Relaxed structures: Fm-3m K2S(110) on F-43m BN(110)

1 cell of K2S(110) on 4 of BN(110), with [1-10] along [1-10]; the film is strained by −2.0% and −2.0% in the plane and +1.8% along its normal. The learned potential PET-MAD placed the film on the substrate, for up to three pairs of terminations. DFT then relaxed up to 6 Å on each side of the interface, with the rest of the substrate held and the rest of the film rigid, and the same atoms of each slab alone.

The interface (44 B, 14 K, 44 N and 7 S atoms), relaxed in r2SCAN+rVV10:
109
Lattice="5.1061 0 0 0 7.2211 0 0 0 44.8" pbc="T T F"
N 1.276 2.765 7.012
N 3.829 2.765 7.012
N 1.276 6.375 7.012
N 3.829 6.375 7.012
B 2.553 3.421 7.231
B 5.106 3.421 7.231
B 2.553 7.031 7.231
B 5.106 7.031 7.231
B 1.276 1.801 8.235
B 3.829 1.801 8.235
B 1.276 5.412 8.235
B 3.829 5.412 8.235
N 0 0.923 8.252
N 2.553 0.923 8.252
N 0 4.534 8.252
N 2.553 4.534 8.252
N 1.276 2.706 9.559
N 3.829 2.706 9.559
B 0 3.607 9.576
B 2.553 3.607 9.576
N 1.276 6.317 9.559
N 3.829 6.317 9.559
B 0 7.217 9.576
B 2.553 7.217 9.576
N 0 0.903 10.828
N 2.553 0.903 10.828
B 1.276 1.805 10.828
B 3.83 1.805 10.828
N 0 4.513 10.828
N 2.553 4.513 10.828
B 1.276 5.416 10.828
B 3.83 5.416 10.828
B 0 0 12.104
B 2.553 0 12.104
N 1.276 2.708 12.104
N 3.83 2.708 12.104
B 0 3.611 12.104
B 2.553 3.611 12.104
N 1.276 6.319 12.104
N 3.83 6.319 12.104
N 0 0.903 13.381
N 2.553 0.903 13.381
B 1.276 1.805 13.381
B 3.83 1.805 13.381
N 0 4.513 13.381
N 2.553 4.513 13.381
B 1.276 5.416 13.381
B 3.83 5.416 13.381
B 0 0 14.658
B 2.553 0 14.658
N 1.276 2.708 14.658
N 3.83 2.708 14.658
B 0 3.611 14.658
B 2.553 3.611 14.658
N 1.276 6.319 14.658
N 3.83 6.319 14.658
N 0 0.903 15.934
N 2.553 0.903 15.934
B 1.276 1.805 15.934
B 3.83 1.805 15.934
N 0 4.513 15.934
N 2.553 4.513 15.934
B 1.276 5.416 15.934
B 3.83 5.416 15.934
N 1.276 2.716 17.201
N 3.834 2.715 17.202
B 0.002 3.618 17.239
B 2.555 3.604 17.192
N 1.279 6.305 17.207
N 3.832 6.306 17.207
B 0.003 7.205 17.185
B 2.555 7.204 17.179
N 0.002 0.923 18.48
N 2.555 0.923 18.454
B 1.275 1.808 18.5
B 3.835 1.808 18.501
N 2.555 4.518 18.544
N 0.001 4.52 18.578
B 1.264 5.385 18.554
B 3.844 5.386 18.554
B 2.553 3.358 19.52
B 0 7.073 19.513
B 2.553 7.078 19.464
N 1.3 2.677 19.75
N 3.807 2.678 19.751
N 1.286 6.426 19.763
N 3.821 6.425 19.763
B 0.001 3.445 19.904
S 0 4 21.921
K 2.553 1.999 22.065
K 2.553 5.65 22.079
K 0 2.142 24.596
K 0 5.705 24.6
S 2.554 0.294 24.684
K 2.554 2.079 27.27
S 0.001 3.908 27.269
K 2.553 5.736 27.269
S 2.554 0.297 29.919
K 0 2.126 29.92
K 0.001 5.69 29.921
K 2.554 2.079 32.572
S 0.001 3.908 32.57
K 2.553 5.736 32.571
K 5.104 2.115 35.168
K 5.104 5.703 35.171
S 2.548 0.299 35.278
S 5.104 3.909 37.687
K 2.552 2.198 37.852
K 2.551 5.624 37.855

The strained slab of Fm-3m K2S(110) alone (14 K and 7 S atoms), relaxed in r2SCAN+rVV10:
21
Lattice="5.1061 0 0 0 7.2211 0 0 0 30.24" pbc="T T F"
K 2.554 2.216 7.187
K 2.553 5.642 7.185
S 0 3.927 7.353
S 2.552 0.317 9.762
K 0.001 2.134 9.871
K 0.001 5.722 9.868
K 2.557 2.098 12.47
S 0.003 3.927 12.468
K 2.555 5.755 12.469
S 2.556 0.316 15.119
K 0.002 2.145 15.12
K 0.004 5.709 15.121
K 2.557 2.098 17.771
S 0.003 3.927 17.77
K 2.555 5.755 17.77
K 0 2.135 20.367
K 0 5.722 20.371
S 2.551 0.318 20.477
S 0 3.928 22.886
K 2.554 2.217 23.052
K 2.553 5.643 23.055
